Relaxed surfaces of RuPtTe4 (P21/c)

Miller indices refer to the conventional cell with roughly a = 6.5 Å, b = 6.5 Å, c = 6.5 Å, beta = 90.3°. A slab's termination, or an adsorbate's site, needn't be the most stable one. Unless it was free, the lattice is the bulk crystal's, which may come from another functional.

A (010) slab (4 Pt, 4 Ru and 16 Te atoms), relaxed in RPBE:
24
Lattice="6.6214 0 0 0.0445 6.6131 0 0 0 26.157" pbc="T T F"
Te 2.374 2.265 7.222
Te 0.979 5.631 7.223
Pt 0.058 3.249 8.214
Ru 3.257 6.597 8.285
Te 4.129 4.123 8.711
Te 5.754 0.748 8.865
Te 2.44 0.869 10.557
Te 0.879 4.287 10.648
Ru 0.034 0.084 11.431
Pt 3.362 3.406 11.429
Te 5.852 2.502 12.228
Te 4.255 5.914 12.287
Te 2.541 2.502 13.929
Te 0.944 5.914 13.87
Ru 3.345 0.084 14.726
Pt 0.052 3.406 14.728
Te 4.19 4.287 15.509
Te 5.751 0.869 15.6
Te 2.443 0.748 17.292
Te 0.818 4.123 17.446
Pt 3.369 3.249 17.943
Ru 6.568 6.597 17.872
Te 5.685 2.265 18.935
Te 4.289 5.631 18.934

A (010) slab with CO added as an adsorbate (1 C, 1 O, 4 Pt, 4 Ru and 16 Te atoms), relaxed in RPBE with the first 16 atoms held:
26
Lattice="0.0445 6.6131 0 -6.6214 0 0 0 0 26.157" pbc="T T F"
Te -4.247 2.265 5.972
Te -5.643 5.631 5.973
Pt -6.563 3.249 6.964
Ru -3.364 6.597 7.035
Te -2.492 4.123 7.461
Te -0.867 0.748 7.615
Te -4.181 0.869 9.307
Te -5.742 4.287 9.398
Ru -6.587 0.084 10.181
Pt -3.259 3.406 10.179
Te -0.769 2.502 10.978
Te -2.366 5.914 11.037
Te -5.677 5.914 12.62
Te -4.08 2.502 12.679
Ru -3.277 0.084 13.476
Pt -6.57 3.406 13.478
Te -2.418 4.308 14.248
Te -0.863 0.864 14.362
Te -4.1 0.792 16.022
Te -5.783 4.096 16.154
Pt -3.224 3.29 16.701
Ru -6.568 6.593 16.875
Te -2.395 5.67 17.714
Te -0.931 2.384 17.782
C -5.97 6.301 18.616
O -5.625 6.143 19.717
